Relaxed structures: Pm-3m KMgF3(100) on Pnnm FeP2(101)

2 cells of KMgF3(100) on 1 of FeP2(101), with [01-1] along [10-1]; the film is strained by +0.6% and +0.5% in the plane and −0.1% along its normal. The learned potential PET-MAD placed the film on the substrate, for up to three pairs of terminations. DFT then relaxed up to 6 Å on each side of the interface, with the rest of the substrate held and the rest of the film rigid, and the same atoms of each slab alone.

The interface (30 F, 20 Fe, 10 K, 10 Mg and 40 P atoms), relaxed in r2SCAN+rVV10:
110
Lattice="5.6158 0 0 0 5.6211 0 0 0 56" pbc="T T F"
P 5.399 3.595 7.058
P 2.589 4.847 7.056
Fe 3.391 2.865 7.403
Fe 0.584 5.574 7.4
P 4.145 0.76 7.54
P 1.336 2.056 7.541
P 4.111 3.536 9.298
P 1.305 4.899 9.295
Fe 4.841 0.008 9.706
Fe 2.03 2.805 9.705
P 2.793 0.748 10.085
P 5.598 2.064 10.085
P 2.808 3.545 11.643
P 0 4.886 11.643
Fe 3.544 0 12.049
Fe 0.736 2.811 12.049
P 1.471 0.735 12.454
P 4.279 2.076 12.454
P 1.499 3.545 14.017
P 4.307 4.886 14.017
Fe 2.235 0 14.423
Fe 5.043 2.811 14.423
P 0.163 0.735 14.828
P 2.971 2.076 14.828
P 0.191 3.545 16.391
P 2.999 4.886 16.391
Fe 0.927 0 16.797
Fe 3.735 2.811 16.797
P 4.47 0.735 17.202
P 1.662 2.076 17.202
P 4.498 3.545 18.765
P 1.69 4.886 18.765
Fe 5.234 0 19.171
Fe 2.426 2.811 19.171
P 3.162 0.735 19.576
P 0.354 2.076 19.576
P 3.19 3.545 21.139
P 0.382 4.886 21.139
Fe 3.925 0 21.545
Fe 1.117 2.811 21.545
P 1.853 0.735 21.95
P 4.661 2.076 21.95
P 1.881 3.545 23.513
P 4.689 4.886 23.513
Fe 2.617 0 23.919
Fe 5.425 2.811 23.919
P 0.55 0.734 24.325
P 3.362 2.078 24.325
P 0.562 3.559 25.881
P 3.371 4.885 25.895
Fe 4.127 2.825 26.304
Fe 1.304 5.612 26.3
P 4.853 0.743 26.705
P 2.036 2.081 26.667
P 4.812 3.58 28.392
P 2.025 4.873 28.372
Fe 2.758 2.76 28.598
Fe 5.585 0.063 28.669
P 3.535 0.8 28.885
P 0.761 2.068 28.904
F 0.128 5.49 31.22
Mg 4.351 1.324 31.523
F 0.169 2.7 31.5
Mg 1.566 4.126 31.51
F 2.979 2.758 31.557
F 2.932 5.552 31.58
K 1.561 1.33 33.445
K 4.367 4.139 33.432
F 4.429 1.296 33.468
F 1.49 4.163 33.466
F 2.964 2.735 35.421
Mg 1.556 4.144 35.447
F 2.967 5.546 35.433
Mg 4.374 1.329 35.45
F 0.155 2.738 35.455
F 0.16 5.55 35.463
K 1.564 1.335 37.423
F 4.372 1.335 37.423
F 1.564 4.146 37.423
K 4.372 4.146 37.423
Mg 4.372 1.335 39.396
F 0.16 2.74 39.396
F 2.968 2.74 39.396
Mg 1.564 4.146 39.396
F 0.16 5.551 39.396
F 2.968 5.551 39.396
K 1.564 1.335 41.369
F 4.372 1.335 41.369
F 1.564 4.146 41.369
K 4.372 4.146 41.369
Mg 4.372 1.335 43.341
F 0.16 2.74 43.341
F 2.968 2.74 43.341
Mg 1.564 4.146 43.341
F 0.16 5.551 43.341
F 2.968 5.551 43.341
K 1.562 1.334 45.309
F 4.371 1.337 45.321
F 1.563 4.147 45.321
K 4.369 4.144 45.309
Mg 4.37 1.336 47.308
F 0.16 2.741 47.291
F 2.968 2.742 47.292
Mg 1.562 4.146 47.308
F 0.16 5.552 47.292
F 2.968 5.551 47.291
K 1.565 1.338 49.199
K 4.372 4.148 49.199
F 4.37 1.337 49.281
F 1.562 4.148 49.281

The strained slab of Pm-3m KMgF3(100) alone (30 F, 10 K and 10 Mg atoms), relaxed in r2SCAN+rVV10:
50
Lattice="5.6158 0 0 0 5.6211 0 0 0 32" pbc="T T F"
F 0.188 2.806 7.078
F 2.997 2.804 7.075
F 0.189 5.615 7.075
F 2.996 5.617 7.078
Mg 4.402 1.4 7.185
Mg 1.594 4.211 7.185
K 1.594 1.401 9.061
F 4.401 1.4 9.118
F 1.593 4.21 9.118
K 4.402 4.211 9.061
Mg 4.403 1.399 11.092
F 0.19 2.804 11.085
F 2.998 2.803 11.084
Mg 1.595 4.209 11.092
F 0.19 5.614 11.084
F 2.998 5.614 11.085
K 1.595 1.399 13.067
F 4.402 1.399 13.067
F 1.595 4.209 13.067
K 4.402 4.209 13.067
Mg 4.402 1.399 15.04
F 0.191 2.804 15.04
F 2.998 2.804 15.04
Mg 1.595 4.209 15.04
F 0.191 5.615 15.04
F 2.998 5.615 15.04
K 1.595 1.399 17.012
F 4.402 1.399 17.012
F 1.595 4.209 17.012
K 4.402 4.209 17.012
Mg 4.402 1.399 18.985
F 0.191 2.804 18.985
F 2.998 2.804 18.985
Mg 1.595 4.209 18.985
F 0.191 5.615 18.985
F 2.998 5.615 18.985
K 1.592 1.397 20.953
F 4.401 1.4 20.965
F 1.593 4.211 20.965
K 4.4 4.208 20.953
F 0.191 2.804 22.935
F 2.998 2.805 22.936
F 0.19 5.616 22.936
F 2.998 5.615 22.935
Mg 4.401 1.4 22.952
Mg 1.593 4.21 22.952
K 1.595 1.401 24.843
K 4.403 4.212 24.843
F 4.4 1.401 24.924
F 1.592 4.211 24.924

The interface (30 F, 20 Fe, 10 K, 10 Mg and 40 P atoms), relaxed in r2SCAN+rVV10:
110
Lattice="5.6158 0 0 0 5.6211 0 0 0 56" pbc="T T F"
P 5.399 3.595 6.756
P 2.589 4.847 6.754
Fe 3.391 2.865 7.101
Fe 0.584 5.574 7.098
P 4.145 0.76 7.238
P 1.336 2.056 7.239
P 4.111 3.536 8.995
P 1.305 4.899 8.993
Fe 4.841 0.008 9.403
Fe 2.03 2.805 9.402
P 2.793 0.748 9.782
P 5.598 2.064 9.783
P 2.808 3.545 11.341
P 0 4.886 11.341
Fe 3.544 0 11.746
Fe 0.736 2.811 11.746
P 1.471 0.735 12.152
P 4.279 2.076 12.152
P 1.499 3.545 13.715
P 4.307 4.886 13.715
Fe 2.235 0 14.12
Fe 5.043 2.811 14.12
P 0.163 0.735 14.526
P 2.971 2.076 14.526
P 0.191 3.545 16.089
P 2.999 4.886 16.089
Fe 0.927 0 16.494
Fe 3.735 2.811 16.494
P 4.47 0.735 16.9
P 1.662 2.076 16.9
P 4.498 3.545 18.463
P 1.69 4.886 18.463
Fe 5.234 0 18.868
Fe 2.426 2.811 18.868
P 3.162 0.735 19.274
P 0.354 2.076 19.274
P 3.19 3.545 20.837
P 0.382 4.886 20.837
Fe 3.925 0 21.242
Fe 1.117 2.811 21.242
P 1.853 0.735 21.648
P 4.661 2.076 21.648
P 1.881 3.545 23.211
P 4.689 4.886 23.211
Fe 2.617 0 23.616
Fe 5.425 2.811 23.616
P 0.552 0.731 24.025
P 3.36 2.079 24.025
P 0.566 3.549 25.585
P 3.372 4.88 25.585
Fe 4.127 2.821 25.993
Fe 1.318 5.608 25.993
P 4.847 0.744 26.37
P 2.04 2.064 26.371
P 4.793 3.566 28.094
P 1.984 4.862 28.093
Fe 5.539 0.063 28.297
Fe 2.732 2.744 28.298
P 3.529 0.771 28.642
P 0.722 2.033 28.644
F 0.274 2.773 31.438
F 3.081 5.594 31.439
K 3.096 2.799 31.547
K 0.288 5.567 31.543
F 1.684 1.373 33.436
F 4.492 1.371 33.436
Mg 0.28 2.774 33.407
F 1.684 4.182 33.433
F 4.492 4.183 33.433
Mg 3.088 5.591 33.407
F 0.278 2.778 35.397
K 3.086 2.778 35.408
K 0.279 5.587 35.407
F 3.086 5.586 35.397
F 1.682 1.372 37.376
F 4.49 1.372 37.376
Mg 0.278 2.777 37.376
F 1.682 4.182 37.376
F 4.49 4.182 37.376
Mg 3.086 5.588 37.376
F 0.278 2.777 39.348
K 3.086 2.777 39.348
K 0.278 5.588 39.348
F 3.086 5.588 39.348
F 1.682 1.372 41.321
F 4.49 1.372 41.321
Mg 0.278 2.777 41.321
F 1.682 4.182 41.321
F 4.49 4.182 41.321
Mg 3.086 5.588 41.321
F 0.278 2.777 43.294
K 3.086 2.777 43.294
K 0.278 5.588 43.294
F 3.086 5.588 43.294
F 1.681 1.37 45.278
F 4.49 1.372 45.276
Mg 0.28 2.777 45.267
F 1.682 4.182 45.276
F 4.489 4.181 45.278
Mg 3.088 5.588 45.267
F 0.277 2.778 47.244
F 3.085 5.588 47.244
K 3.085 2.778 47.302
K 0.277 5.588 47.302
Mg 0.276 2.777 49.177
Mg 3.084 5.588 49.177
F 1.68 1.372 49.289
F 4.486 1.372 49.288
F 1.679 4.183 49.288
F 4.487 4.182 49.289

The strained slab of Pm-3m KMgF3(100) alone (30 F, 10 K and 10 Mg atoms), relaxed in r2SCAN+rVV10:
50
Lattice="5.6158 0 0 0 5.6211 0 0 0 32" pbc="T T F"
F 0.271 2.772 7.075
F 3.079 5.583 7.075
K 3.08 2.773 7.157
K 0.272 5.583 7.157
Mg 0.272 2.772 9.041
Mg 3.08 5.583 9.041
F 1.675 1.367 9.065
F 4.484 1.367 9.066
F 1.676 4.177 9.066
F 4.483 4.177 9.065
F 0.272 2.772 11.033
K 3.08 2.772 11.045
K 0.272 5.583 11.045
F 3.08 5.582 11.033
F 1.676 1.366 13.013
F 4.484 1.366 13.013
Mg 0.272 2.772 13.013
F 1.676 4.177 13.013
F 4.484 4.177 13.013
Mg 3.08 5.582 13.013
F 0.272 2.772 14.986
K 3.08 2.772 14.986
K 0.272 5.582 14.986
F 3.08 5.582 14.986
F 1.676 1.366 16.959
F 4.484 1.366 16.959
Mg 0.272 2.772 16.959
F 1.676 4.177 16.959
F 4.484 4.177 16.959
Mg 3.08 5.582 16.959
F 0.272 2.772 18.932
K 3.08 2.772 18.932
K 0.272 5.582 18.932
F 3.08 5.582 18.932
F 1.675 1.365 20.915
F 4.484 1.366 20.914
Mg 0.274 2.772 20.905
F 1.676 4.177 20.914
F 4.483 4.176 20.915
Mg 3.082 5.582 20.905
F 0.272 2.772 22.882
K 3.079 2.773 22.94
K 0.271 5.583 22.94
F 3.079 5.583 22.882
Mg 0.27 2.772 24.815
Mg 3.078 5.582 24.815
F 1.674 1.367 24.927
F 4.481 1.367 24.926
F 1.673 4.178 24.926
F 4.482 4.177 24.927
